Relaxed structures: Fm-3m K2Se(110) on R-3m RbLaSe2(10-14)

3 cells of K2Se(110) on 3 of RbLaSe2(10-14), with [1-1-2] along [20-2-1]; the film is strained by +0.8% and +0.6% in the plane and −0.5% along its normal. The learned potential PET-MAD placed the film on the substrate, for up to three pairs of terminations. DFT then relaxed up to 6 Å on each side of the interface, with the rest of the substrate held and the rest of the film rigid, and the same atoms of each slab alone.

The interface (42 K, 18 La, 18 Rb and 57 Se atoms), relaxed in r2SCAN+rVV10:
135
Lattice="0 9.4079 0 -13.3284 0 0 0 0 50.4" pbc="T T F"
Se -8.885 1.649 7.494
Se -4.442 1.649 7.494
Se 0 1.649 7.494
Rb -11.104 8.343 7.573
Rb -6.662 8.343 7.573
Rb -2.219 8.343 7.573
La -11.109 3.541 7.874
La -6.666 3.541 7.874
La -2.223 3.541 7.874
Se -8.89 5.635 7.881
Se -4.447 5.635 7.881
Se -0.004 5.635 7.881
Se -11.109 3.689 10.778
Se -6.666 3.689 10.778
Se -2.224 3.689 10.778
Rb -8.887 1.017 10.879
Rb -4.444 1.017 10.879
Rb -0.001 1.017 10.879
La -8.889 5.773 10.869
La -4.446 5.773 10.869
La -0.003 5.773 10.869
Se -11.114 7.802 11.067
Se -6.671 7.802 11.067
Se -2.228 7.802 11.067
Se -8.886 5.765 13.909
Se -4.443 5.765 13.909
Se 0 5.765 13.909
Rb -11.107 3.114 14.104
Rb -6.664 3.114 14.104
Rb -2.221 3.114 14.104
La -11.107 7.818 14.104
La -6.664 7.818 14.104
La -2.221 7.818 14.104
Se -8.886 0.463 14.299
Se -4.443 0.463 14.299
Se 0 0.463 14.299
Se -11.107 7.863 17.134
Se -6.664 7.863 17.134
Se -2.221 7.863 17.134
La -8.886 0.508 17.329
La -4.443 0.508 17.329
La 0 0.508 17.329
Rb -8.886 5.212 17.329
Rb -4.443 5.212 17.329
Rb 0 5.212 17.329
Se -11.107 2.561 17.524
Se -6.664 2.561 17.524
Se -2.221 2.561 17.524
Se -8.874 0.54 20.331
Se -13.301 0.531 20.357
Se -4.479 0.534 20.368
La -2.24 2.535 20.524
Rb -11.088 7.304 20.468
La -11.063 2.581 20.574
La -6.689 2.654 20.578
Se -0.012 4.653 20.562
Rb -6.618 7.24 20.569
Rb -2.277 7.31 20.667
Se -8.909 4.676 20.777
Se -4.408 4.579 20.858
La -13.314 4.777 23.398
Se -2.036 2.578 23.507
Rb -8.853 9.334 23.544
Se -6.861 2.63 23.575
Rb -4.507 0.098 23.739
Se -11.124 2.748 23.675
Se -11.196 6.808 23.826
La -8.913 4.92 23.922
Rb -13.311 9.359 23.871
La -4.391 4.426 23.952
Se -6.458 6.691 23.964
Se -2.217 6.5 24.315
Se -4.442 2.969 26.724
K -7.644 2.512 26.794
K -1.19 2.578 26.807
K -3.028 8.524 26.812
Se -9.037 5.465 26.931
K -12.363 5.954 26.886
K -10.211 8.635 26.872
K -5.884 5.924 27.042
Se -13.317 9.028 27.255
K -5.47 1.135 29.449
Se -8.823 0.983 29.459
Se -0.043 4.245 29.537
K -3.325 4.303 29.505
Se -4.492 7.41 29.549
K -10.067 4.076 29.574
K -7.835 7.31 29.581
K -12.166 1.179 29.667
K -1.141 7.343 29.693
K -7.781 2.649 32.236
Se -4.449 2.649 32.236
K -1.117 2.649 32.236
K -12.223 5.785 32.236
Se -8.891 5.785 32.236
K -5.559 5.785 32.236
K -10.002 8.921 32.236
K -3.338 8.921 32.236
Se -0.006 8.921 32.236
K -12.223 1.081 34.923
Se -8.891 1.081 34.923
K -5.559 1.081 34.923
K -10.002 4.217 34.923
K -3.338 4.217 34.923
Se -0.006 4.217 34.923
K -7.781 7.353 34.923
Se -4.449 7.353 34.923
K -1.117 7.353 34.923
K -7.781 2.649 37.611
Se -4.449 2.649 37.611
K -1.117 2.649 37.611
K -12.223 5.785 37.611
Se -8.891 5.785 37.611
K -5.559 5.785 37.611
K -10.002 8.921 37.611
K -3.338 8.921 37.611
Se -0.006 8.921 37.611
K -12.212 1.097 40.246
K -5.57 1.066 40.241
K -10.013 4.202 40.241
K -3.326 4.232 40.246
K -1.127 7.338 40.241
K -7.769 7.369 40.246
Se -8.895 1.083 40.368
Se -0.009 4.219 40.368
Se -4.452 7.355 40.368
Se -4.447 2.645 42.801
Se -8.89 5.781 42.801
Se -0.004 8.917 42.801
K -1.203 2.521 42.938
K -7.693 2.77 42.942
K -5.646 5.657 42.938
K -12.136 5.906 42.942
K -10.089 8.793 42.938
K -3.25 9.042 42.942

The strained slab of Fm-3m K2Se(110) alone (42 K and 21 Se atoms), relaxed in r2SCAN+rVV10:
63
Lattice="0 9.4079 0 -13.3284 0 0 0 0 30.24" pbc="T T F"
K -1.203 2.525 7.11
K -7.693 2.778 7.111
K -5.648 5.662 7.102
K -12.138 5.911 7.109
K -10.09 8.797 7.108
K -3.246 9.049 7.107
Se -4.446 2.65 7.24
Se -8.891 5.785 7.242
Se -0.004 8.922 7.242
Se -8.893 1.085 9.683
Se -0.007 4.221 9.686
Se -4.451 7.358 9.682
K -12.209 1.101 9.798
K -5.571 1.065 9.798
K -10.018 4.2 9.801
K -3.325 4.24 9.8
K -1.13 7.335 9.801
K -7.767 7.376 9.797
K -7.783 2.651 12.432
Se -4.451 2.651 12.432
K -1.119 2.651 12.432
K -12.226 5.787 12.432
Se -8.894 5.787 12.432
K -5.562 5.787 12.432
K -10.005 8.923 12.432
K -3.341 8.923 12.432
Se -0.008 8.923 12.432
K -12.226 1.083 15.12
Se -8.894 1.083 15.12
K -5.562 1.083 15.12
K -10.005 4.219 15.12
K -3.341 4.219 15.12
Se -0.008 4.219 15.12
K -7.783 7.355 15.12
Se -4.451 7.355 15.12
K -1.119 7.355 15.12
K -7.783 2.651 17.807
Se -4.451 2.651 17.807
K -1.119 2.651 17.807
K -12.226 5.787 17.807
Se -8.894 5.787 17.807
K -5.562 5.787 17.807
K -10.005 8.923 17.807
K -3.341 8.923 17.807
Se -0.008 8.923 17.807
K -12.215 1.098 20.442
K -5.572 1.067 20.438
K -10.015 4.204 20.438
K -3.329 4.234 20.442
K -1.129 7.34 20.438
K -7.772 7.37 20.442
Se -8.897 1.085 20.565
Se -0.012 4.221 20.565
Se -4.455 7.357 20.565
Se -4.45 2.646 22.998
Se -8.893 5.782 22.998
Se -0.007 8.918 22.998
K -1.206 2.522 23.135
K -7.695 2.772 23.138
K -5.649 5.659 23.135
K -12.138 5.908 23.138
K -10.091 8.794 23.135
K -3.253 9.044 23.138
